Relaxed point defects in Li5As4 (C2/m)

Each is one defect in a periodic cell, named by the atoms that it adds and removes. Nearby atoms may have rearranged, and its site needn't be the most stable one. Unless it was free, the lattice is the bulk crystal's, which may come from another functional.

One interstitial H atom (As16HLi20), relaxed in r2SCAN with the lattice free:
37
Lattice="0.0649 8.295 -0.0124 -2.6589 20.7016 8.7185 11.5613 -20.6294 -8.6855" pbc="T T T"
As 10.557 -14.458 -7.23
As 10.843 -10.343 -7.166
As 9.442 -10.335 -5.131
As 9.441 -6.179 -5.101
As 6.607 -8.219 -3.566
As 6.581 -4.079 -3.595
Li 4.744 -6.146 -3.276
Li 4.783 -1.96 -3.268
Li 9.262 -4.11 -3.161
Li 9.327 0.055 -3.164
Li 7.138 -2.025 -1.975
Li 7.163 2.136 -1.962
As 5.514 0.051 -1.436
As 5.527 4.203 -1.447
Li 2.616 -0.041 -1.155
Li 2.655 4.208 -1.19
Li 8.175 0.007 -0.197
Li 8.297 4.268 -0.213
Li 4.781 2.11 0.005
Li 5.255 6.261 0.208
H 7.012 2.749 0.708
Li 2.038 10.451 1.091
Li 1.834 6.253 1.178
As 3.72 4.209 1.332
As 3.748 8.322 1.323
Li 6.274 8.301 1.999
Li 6.256 12.507 2.041
Li 4.1 10.406 3.187
Li 4.109 14.585 3.198
As 2.261 8.404 3.26
Li -0.229 12.447 3.314
As 2.348 12.489 3.295
Li -0.212 16.315 3.486
As -0.463 18.594 5.401
As -0.508 14.421 5.453
As -1.913 18.626 7.364
As -1.875 22.771 7.404

One interstitial F atom (As32FLi40), relaxed in r2SCAN with the lattice free:
73
Lattice="2.9054 -8.1755 -8.5194 -5.8108 0 17.0388 -12.19 -0.0001 8.4445" pbc="T T T"
As -2.342 -8.115 -3.364
Li 0.32 -4.037 -3.172
Li -6.51 -8.087 -1.53
As -3.727 -8.161 -1.374
Li -1.902 -6.057 -1.325
Li -4.537 -6.158 0.042
Li -8.839 -8.148 0.13
As -5.917 -8.047 1.201
Li -7.42 -5.922 1.169
Li -2.644 -4.071 1.167
As -0.896 -6.14 1.304
As -5.466 -4.072 1.307
As -0.846 -2.042 1.306
Li -9.694 -8.154 3.12
Li -5.034 -6.152 3.123
Li -4.932 -2.042 3.151
As -7.023 -8.079 3.326
As -2.292 -6.206 3.269
As -6.85 -4.03 3.297
As -2.248 -2.042 3.287
As -9.98 -6.163 5.075
As -5.248 -4.145 5.155
Li -7.225 -6.109 5.318
Li -2.575 -4.078 5.298
As -9.686 -2.042 5.28
Li -2.575 -0.006 5.298
Li -7.089 -2.042 5.357
As -11.382 -6.161 7.044
Li -9.416 -4.173 6.989
As -6.633 -4.099 7.145
As -11.305 -2.042 7.079
Li -4.786 -2.042 7.065
Li -9.467 -8.167 7.153
Li -4.807 -6.203 7.194
Li -3.013 -4.06 8.448
Li -3.013 -0.025 8.448
Li -7.68 -2.042 8.511
Li -7.442 -6.102 8.562
Li -11.745 -4.113 8.649
Li -10.325 -6.338 9.688
As -8.823 -4.213 9.721
As -3.802 -6.12 9.823
Li -5.688 -3.667 9.751
Li -5.688 -0.417 9.751
Li -10.349 -2.042 9.884
F -6.577 -2.042 9.934
As -3.458 -2.042 9.995
Li -7.766 -2.042 11.34
Li -12.45 -8.098 11.599
Li -7.94 -6.108 11.642
Li -12.6 -4.106 11.639
As -5.197 -6.054 11.788
As -9.928 -4.181 11.845
As -4.827 -2.042 12.017
As -12.886 -6.097 13.594
As -8.222 -4.03 13.608
As -12.838 -2.042 13.604
As -8.222 -0.055 13.608
Li -10.13 -6.151 13.838
Li -10.125 -2.042 13.758
Li -5.491 -0.048 13.867
As -14.287 -6.099 15.563
As -9.588 -4.084 15.613
As -14.206 -2.042 15.59
As -9.588 -0.001 15.613
Li -12.373 -4.094 15.673
Li -7.68 -2.042 15.728
Li -10.413 -2.042 16.969
Li -13.07 -2.042 18.224
Li -8.455 -0.013 18.206
As -11.277 -0.013 18.346
Li -15.355 -4.162 20.119
As -12.66 -0.055 20.335

One interstitial O atom (As32Li40O), relaxed in r2SCAN with the lattice free:
73
Lattice="2.9284 -8.2246 -8.5397 -11.994 0.0282 8.5378 -18.2189 0.0978 -0.0744" pbc="T T T"
Li -14.528 -7.994 -8.415
Li -8.756 -8.103 -7.454
Li 0.359 -8.214 -7.383
Li -6.537 -8.157 -5.399
Li -15.615 -8.066 -5.442
Li -1.968 -6.22 -5.37
Li -11.093 -6.082 -5.377
As -8.404 -6.12 -5.293
As -17.521 -6.034 -5.31
As -15.922 -6.042 -3.446
As -6.863 -6.038 -3.387
As -11.451 -4.066 -3.43
Li -17.808 -8.113 -3.275
As -2.285 -4.164 -3.292
Li -17.816 -3.987 -3.26
Li -8.787 -3.996 -3.307
Li -8.688 -8.167 -3.166
Li -13.263 -6.158 -3.229
Li -4.153 -6.222 -3.172
Li -24.54 -7.997 -1.53
As -8.394 -5.998 -1.534
Li -15.483 -8.154 -1.373
As -17.297 -6.083 -1.449
Li -15.497 -4.071 -1.409
As -12.769 -4.077 -1.401
Li -6.461 -4.018 -1.35
As -8.245 -1.983 -1.427
As -17.228 -1.936 -1.427
Li -11.007 -6.17 -1.295
Li -20.1 -6.081 -1.287
As -3.688 -4.13 -1.316
Li -11.02 -1.982 -1.322
Li -1.787 -1.992 -1.248
Li -23.11 -6.149 -0.159
Li -13.837 -2.04 -0.163
Li -18.127 -3.999 -0.085
Li -9.246 -4.024 -0.139
Li -18.087 -8.133 -0.049
Li -13.638 -6.133 -0.021
Li -4.537 -2.055 0.007
O -24.607 -7.343 0.294
Li -25.468 -5.833 1.066
Li -16.28 -6.129 1.247
Li -20.859 -4.047 1.208
As -18.992 -6.063 1.267
As -9.938 -6.114 1.298
As -14.5 -4.109 1.35
As -23.587 -3.995 1.295
Li -11.79 -4.041 1.282
Li -7.221 -2.061 1.258
As -9.967 -1.978 1.298
As -18.968 -1.906 1.261
As -5.431 0.003 1.33
As -14.399 -0.03 1.44
Li -16.3 -2.159 1.565
Li -18.544 -4.002 3.128
Li -9.456 -4.031 3.119
Li -23.09 -1.965 3.07
As -20.388 -1.934 3.232
As -25.032 -3.995 3.255
As -11.364 -1.972 3.28
As -6.794 -0.022 3.333
As -15.866 -4.202 3.361
Li -13.987 -2.241 3.395
As -15.851 -0.077 3.373
As -9.736 -1.991 5.126
As -18.836 -1.942 5.136
As -23.405 0.049 5.102
Li -25.284 -1.978 5.227
As -14.269 0.029 5.226
Li -16.176 -2.091 5.407
As -24.769 0.062 7.105
As -15.702 0.018 7.18

One interstitial Ni atom (As32Li40Ni), relaxed in r2SCAN with the lattice free:
73
Lattice="2.9428 -8.2487 -8.4724 -5.8856 0.0001 16.9448 -12.1314 0 8.4702" pbc="T T T"
As 0.666 -6.162 -5.135
As -2.311 -8.237 -3.292
Li 0.369 -4.095 -3.151
Li 0.364 -8.237 -3.129
Li -6.427 -8.237 -1.403
As -3.75 -8.237 -1.333
Li -1.88 -6.184 -1.275
Li -4.657 -6.195 0.02
Li -2.453 -8.237 0.981
Li -2.708 -4.156 1.286
As -5.482 -4.085 1.333
As -0.915 -2.071 1.329
As -0.848 -6.187 1.363
Li -7.355 -6.117 1.38
As -5.339 -8.237 1.547
Li -9.692 -8.237 3.126
As -7.114 -8.237 3.239
Ni -3.626 -8.237 3.209
Li -5.041 -6.025 3.181
Li -4.959 -2.039 3.189
As -2.361 -6.317 3.297
As -6.887 -4.021 3.318
As -2.276 -2.064 3.337
As -5.359 -8.237 4.906
As -9.837 -6.202 5.172
As -5.275 -4.084 5.182
Li -7.169 -6.139 5.32
Li -2.574 -4.13 5.322
Li -7.186 -2.032 5.325
Li -2.453 -8.237 5.486
Li -9.363 -8.237 7.135
As -6.54 -8.237 7.095
As -11.254 -6.181 7.134
Li -4.822 -6.15 7.198
Li -9.427 -4.123 7.193
As -6.672 -4.095 7.16
As -11.221 -2.044 7.187
Li -4.823 -2.042 7.198
Li -3.011 -8.237 8.458
Li -7.469 -6.189 8.481
Li -12.128 -4.125 8.496
Li -7.599 -2.03 8.493
Li -11.937 -8.237 8.561
Li -10.199 -6.171 9.74
As -8.413 -8.237 9.786
Li -5.65 -8.237 9.764
As -3.858 -6.154 9.802
As -8.424 -4.14 9.805
Li -5.651 -4.07 9.759
As -3.791 -2.038 9.835
Li -10.298 -2.108 9.853
Li -12.504 -8.237 11.7
Li -7.902 -6.187 11.661
Li -12.488 -4.119 11.651
Li -7.983 -2.201 11.653
As -9.786 -8.237 11.795
As -9.83 -4.204 11.791
As -5.304 -1.908 11.769
As -12.815 -6.155 13.626
As -12.78 -2.024 13.644
As -8.217 -4.141 13.654
Li -10.129 -6.193 13.798
Li -10.112 -2.087 13.792
As -9.614 -4.13 15.633
As -14.196 -2.045 15.606
As -14.164 -6.181 15.659
Li -12.369 -4.103 15.666
Li -7.764 -2.075 15.671
Li -15.071 -4.101 16.968
Li -10.412 -2.036 16.954
Li -13.142 -2.055 18.212
Li -15.431 -4.106 20.124
As -15.758 -2.07 22.099

One interstitial N atom (As32Li40N), relaxed in r2SCAN with the lattice free:
73
Lattice="-2.7717 -8.1367 8.8029 -11.6969 0.0006 8.709 -17.8491 0.0006 -0.1901" pbc="T T T"
Li -17.023 -0.175 0.036
Li -18.184 -0.037 3.047
Li -13.721 -2.026 3.083
As -11.146 -2.026 3.053
As -20.07 -2.025 3.166
Li -4.794 -2.026 3.252
As -15.534 -0.007 3.427
As -18.436 -2.025 4.999
As -9.758 -2.024 5.027
Li -11.404 -4.241 5.235
As -22.906 -0.017 5.233
Li -20.302 -4.098 5.336
As -13.981 -4.038 5.341
As -13.983 -0.011 5.34
As -5.056 -4.032 5.422
Li -15.771 -2.026 5.387
Li -6.913 -2.025 5.528
Li -17.919 -4.082 6.618
Li -26.935 -0.319 6.841
Li -9.085 -3.731 7.027
As -11.2 -2.025 6.975
As -19.599 -6.204 7.146
As -19.6 -2.025 7.133
As -10.672 -5.983 7.24
As -15.417 -4.072 7.309
As -6.452 -4.06 7.396
Li -22.419 -2.025 7.393
Li -13.484 -6.059 7.502
Li -4.561 -6.127 7.597
Li -13.796 -2.025 7.7
N -9.85 -2.024 8.178
Li -16.916 -6.118 8.395
Li -25.713 -2.025 8.415
Li -16.95 -2.024 8.403
Li -7.993 -6.069 8.488
Li -19.882 -4.103 8.778
Li -10.958 -8.084 8.871
Li -10.869 -3.875 8.935
Li -23.196 -4.111 9.728
Li -14.27 -8.075 9.822
Li -14.36 -4.083 9.88
As -21.327 -2.025 9.863
Li -5.436 -8.104 9.975
As -21.349 -6.144 9.961
As -12.424 -6.043 10.054
As -25.943 -4.12 10.102
As -17.149 -4.056 10.127
Li -27.651 -2.023 10.064
As -12.515 -2.025 10.122
As -17.015 -8.068 10.197
As -8.224 -8.13 10.222
Li -18.823 -6.116 10.59
Li -18.848 -2.025 10.582
Li -9.899 -6.072 10.686
Li -21.004 -4.071 11.769
Li -12.079 -8.115 11.863
Li -25.343 -6.112 11.879
Li -12.032 -4.013 11.945
As -22.739 -6.182 11.955
Li -16.417 -6.075 11.974
As -13.813 -6.006 12.049
As -27.23 -4.045 12.136
As -18.344 -4.066 12.238
As -9.42 -8.121 12.333
As -21.144 -6.029 13.844
As -12.22 -6.157 13.941
Li -14.177 -7.945 14.04
Li -23.074 -8.089 14.138
Li -27.445 -6.1 14.141
Li -18.521 -6.086 14.235
Li -20.69 -8.104 15.419
As -27.073 -8.127 16.01
As -18.189 -8.114 16.112

One interstitial B atom (As32BLi40), relaxed in r2SCAN with the lattice free:
73
Lattice="3.1306 -8.1396 -8.3534 -6.2423 -0.0242 16.7373 -12.6675 -0.002 8.4333" pbc="T T T"
As 0.822 -6.163 -5.063
As -2.23 -8.009 -3.243
Li 0.208 -4.168 -3.214
As 0.408 -2.016 -1.506
As -3.609 -8.111 -1.273
Li -1.952 -6.072 -1.182
Li -4.828 -6.178 -0.099
Li -0.253 -4.013 -0.083
Li -0.026 -0.028 0.014
Li -7.582 -6.047 1.268
As -5.556 -4.119 1.297
Li -2.834 -4.068 1.283
As -0.883 -6.064 1.351
As -1.014 -2.023 1.373
Li -5.101 -6.185 3.068
Li -5.033 -2.025 3.052
As -7.19 -8.091 3.174
As -2.33 -6.051 3.252
As -6.992 -4.048 3.256
As -2.369 -2.049 3.344
As -5.285 -4.169 5.051
Li -2.924 -8.051 5.187
Li -7.417 -5.999 5.248
Li -2.636 -4.096 5.238
Li -6.872 -2.03 5.197
As -10.288 -6.109 5.264
Li -2.697 -0.036 5.292
As -9.226 -2.371 5.547
As -7.004 -8.113 7.014
Li -10.106 -0.304 7.048
Li -4.989 -6.289 7.125
Li -9.886 -8.122 7.216
As -11.802 -6.108 7.156
As -6.376 -4.099 7.172
Li -10.288 -3.889 7.283
Li -4.959 -1.894 7.369
Li -8.058 -2.159 7.887
Li -3.579 -4.083 8.21
Li -7.843 -5.992 8.287
Li -5.921 -8.144 9.642
As -8.847 -4.041 9.618
As -8.9 -0.067 9.568
As -8.705 -8.097 9.675
Li -10.683 -6.096 9.653
Li -10.831 -2.056 9.656
As -3.97 -6.141 9.764
Li -5.886 -0.041 9.752
Li -5.906 -4.011 9.904
As -3.97 -2.04 9.91
Li -8.253 -2.021 11.319
Li -8.224 -6.047 11.478
Li -13.036 -4.069 11.568
As -10.291 -4.11 11.567
Li -13.042 -0.025 11.579
As -5.642 -2.002 11.735
As -8.694 -4.013 13.419
As -8.73 -0.063 13.396
Li -10.663 -2.048 13.533
As -13.422 -6.226 13.566
Li -10.601 -6.158 13.594
As -13.427 -2.023 13.631
As -10.091 -4.106 15.386
As -14.889 -6.134 15.51
Li -8.391 -2.007 15.528
Li -13.058 -4.13 15.596
As -14.838 -2.057 15.606
Li -11.085 -2.052 16.669
Li -15.785 -0.016 16.947
Li -13.772 -2.114 18.095
As -13.238 -0.026 20.001
Li -15.987 -3.892 20.132
Li -15.912 -0.548 20.421
B -17.368 -2.092 21.974

One interstitial Cl atom (As32ClLi40), relaxed in r2SCAN with the lattice free:
73
Lattice="-6.1174 -0.0687 -8.7438 15.2183 -8.0973 8.6016 -30.4777 -0.1828 -17.3067" pbc="T T T"
Li -30.128 -0.246 -20.649
As -28.33 -2.223 -20.543
As -25.408 -4.375 -19.028
As -24.594 -0.297 -18.758
Li -27.91 -0.226 -18.425
Li -21.923 -0.284 -17.558
As -23.648 -3.917 -17.38
Li -25.699 -2.271 -17.196
As -22.605 -5.928 -16.156
Cl -21.147 -2.035 -16.052
Li -21.749 -3.772 -14.41
Li -21.682 -0.394 -14.28
Li -17.233 -6.289 -14.174
As -19.096 -4.28 -14.191
Li -17.277 -2.19 -14.18
As -23.666 -2.123 -13.713
As -17.586 -8.274 -12.252
As -12.795 -2.197 -12.27
As -17.712 -4.243 -12.193
As -17.389 -0.126 -12.198
Li -19.513 -6.42 -12.054
As -12.912 -6.383 -11.977
Li -14.716 -4.231 -11.935
Li -19.482 -2.007 -11.813
Li -16.743 -2.242 -10.678
Li -17.034 -6.117 -10.478
As -14.076 -2.053 -10.275
As -9.581 -4.217 -10.162
As -14.381 -6.257 -10.051
Li -12.306 -4.236 -10.101
Li -6.883 -4.205 -8.888
Li -14.993 -3.961 -8.849
Li -9.863 -6.307 -8.549
Li -9.853 -2.113 -8.533
Li -12.842 -2.067 -7.956
Li -13.128 -6.223 -7.667
Li -4.364 -6.251 -7.549
Li -4.406 -2.099 -7.461
As -11.491 -8.25 -7.366
As -7.268 -6.318 -7.259
As -11.439 -4.194 -7.348
As -7.257 -2.064 -7.327
Li -8.907 -4.211 -6.811
Li -9.043 -8.226 -6.567
Li -2.021 -6.157 -5.502
Li -6.574 -4.177 -5.535
As -3.785 -8.192 -5.432
As -4.028 -4.22 -5.395
Li -1.989 -2.056 -5.394
Li -6.515 -0.137 -5.355
As -8.43 -2.149 -5.189
As -8.381 -6.172 -5.082
As -2.379 -4.132 -3.59
As 2.243 -5.922 -3.437
Li 0.327 -4.006 -3.366
Li 0.514 -8.189 -3.334
Li -4.165 -6.258 -3.189
Li -4.134 -2.052 -3.241
Li -1.732 -6.173 -1.968
Li -1.789 -2.059 -1.889
As 5.608 -8.126 -1.561
As 0.803 -6.116 -1.472
Li 2.798 -8.011 -1.329
As 0.737 -2.036 -1.252
Li 2.382 -4.072 -1.018
Li 8.346 -8.087 -0.356
Li 5.039 -6.062 0.18
As 3.772 -8.128 1.329
As 3.543 -4.099 1.44
Li 6.306 -8.148 1.832
Li 5.926 -3.955 2.306
As 11.345 -8.128 3.102
As 6.817 -6.155 3.385

One interstitial C atom (As32CLi40), relaxed in r2SCAN with the lattice free:
73
Lattice="3.0491 -8.2623 -8.485 -6.098 0.0001 16.9701 -12.2967 -0.0001 8.5757" pbc="T T T"
As 0.743 -6.198 -5.215
Li 0.398 -8.246 -3.19
Li 0.398 -4.151 -3.19
As -3.703 -8.254 -1.26
Li -1.885 -6.198 -1.265
Li -9.096 -8.219 0.081
Li -4.683 -6.198 0.062
Li -2.667 -8.242 1.252
As -0.775 -6.198 1.259
Li -2.667 -4.154 1.252
As -0.822 -2.054 1.312
As -5.589 -8.235 1.383
As -5.589 -4.162 1.383
Li -7.388 -6.198 1.957
Li -4.799 -6.198 3.195
As -2.175 -6.198 3.205
As -2.298 -2.068 3.236
Li -5.019 -2.037 3.151
Li -9.572 -8.252 3.265
As -6.788 -4.108 3.536
As -9.992 -6.198 5.201
Li -2.527 -3.967 5.207
As -5.342 -0.039 5.229
Li -7.419 -6.198 5.335
As -5.145 -8.001 5.409
As -5.145 -4.396 5.409
Li -7.32 -2.016 5.36
C -4.412 -6.198 5.585
As -2.813 -6.198 6.719
Li -9.41 -0.126 6.986
As -11.308 -6.198 7.22
As -6.862 -4.119 7.195
As -11.347 -2.08 7.205
Li -9.596 -4.109 7.271
Li -4.945 -2.107 7.298
Li -5.337 -6.198 7.627
Li -7.943 -6.198 8.385
Li -12.233 -4.121 8.535
Li -7.66 -2.054 8.542
Li -5.767 -8.258 9.783
As -3.863 -6.198 9.828
Li -5.767 -4.138 9.783
Li -10.354 -2.081 9.779
As -3.871 -2.08 9.797
As -8.58 -8.249 9.906
Li -10.387 -6.198 9.858
As -8.58 -4.147 9.906
Li -8.068 -2.097 11.636
Li -8.037 -6.198 11.712
Li -12.643 -4.098 11.704
As -5.347 -2.066 11.721
As -9.994 -8.156 11.869
As -9.994 -4.24 11.869
As -9.837 -0.026 12.021
As -8.391 -4.095 13.714
As -13.01 -1.965 13.688
Li -5.576 -0.167 13.692
As -13.07 -6.198 13.778
Li -10.369 -2.119 13.845
Li -10.311 -6.198 13.921
Li -12.459 -4.008 15.471
As -9.801 -4.142 15.71
As -14.396 -2.054 15.69
As -9.911 -0.015 15.68
Li -7.994 -2.027 15.783
Li -12.645 -0.025 15.756
Li -10.709 -2.08 17.027
Li -15.282 -0.013 17.02
Li -15.194 -4.177 17.051
Li -13.403 -2.053 18.264
Li -15.67 -4.144 20.235
Li -15.692 -0.036 20.189
As -16.059 -2.169 22.173

One interstitial He atom (As32HeLi40), relaxed in r2SCAN with the lattice free:
73
Lattice="2.9144 -8.2363 -8.5482 -5.8287 0 17.0964 -12.0576 0 8.5312" pbc="T T T"
As 0.676 -6.206 -5.205
As -2.283 -8.195 -3.409
Li 0.39 -8.231 -3.228
Li 0.341 -4.136 -3.188
As -3.599 -8.201 -1.38
Li -6.453 -8.222 -1.312
Li -1.884 -6.124 -1.304
Li -4.574 -6.175 -0.04
Li -7.258 -6.155 1.26
As -5.442 -4.112 1.317
Li -2.686 -4.114 1.274
Li -2.684 -8.122 1.393
As -0.849 -6.158 1.354
As -0.877 -2.061 1.351
Li -4.939 -2.061 3.135
Li -4.929 -6.177 3.15
As -6.819 -8.216 3.302
As -2.239 -6.153 3.344
As -6.829 -4.104 3.305
As -2.266 -2.061 3.333
As -5.198 -4.164 5.139
As -9.793 -6.171 5.192
Li -7.113 -6.178 5.333
Li -2.524 -4.127 5.32
Li -7.112 -2.061 5.286
Li -2.573 -8.223 5.36
Li -4.745 -2.061 6.963
As -11.31 -2.061 7.145
As -11.187 -6.183 7.179
Li -4.799 -6.235 7.244
As -6.513 -4.157 7.168
Li -9.367 -4.137 7.236
He -8.509 -2.061 7.677
Li -7.489 -6.184 8.508
Li -12.049 -4.114 8.531
Li -3.091 -4.118 8.458
Li -12.049 -0.008 8.531
Li -3.091 -0.004 8.458
Li -6.936 -2.061 8.774
Li -10.172 -6.204 9.808
Li -10.168 -2.061 9.831
As -3.764 -6.201 9.902
Li -5.598 -4.236 9.941
As -8.328 -4.118 9.87
As -3.92 -2.061 9.869
As -8.328 -0.004 9.87
Li -7.843 -6.181 11.699
Li -12.407 -4.107 11.705
Li -12.407 -0.015 11.705
Li -7.885 -2.061 11.759
As -9.733 -4.143 11.851
As -5.21 -2.061 11.914
As -12.707 -6.188 13.741
As -8.159 -4.109 13.726
As -12.733 -2.061 13.726
As -8.159 -0.013 13.726
Li -10.027 -6.181 13.881
Li -10.059 -2.061 13.881
As -14.102 -6.176 15.727
As -9.545 -4.113 15.713
As -14.12 -2.061 15.721
As -9.545 -0.01 15.713
Li -12.323 -4.118 15.819
Li -7.746 -2.061 15.778
Li -12.323 -0.005 15.819
Li -10.407 -2.061 17.069
Li -13.136 -2.061 18.316
As -11.271 -0.01 18.413
Li -8.514 -0.009 18.371
Li -15.34 -4.114 20.26
Li -15.34 -0.009 20.26
As -12.658 -0.019 20.402
As -15.679 -2.061 22.299
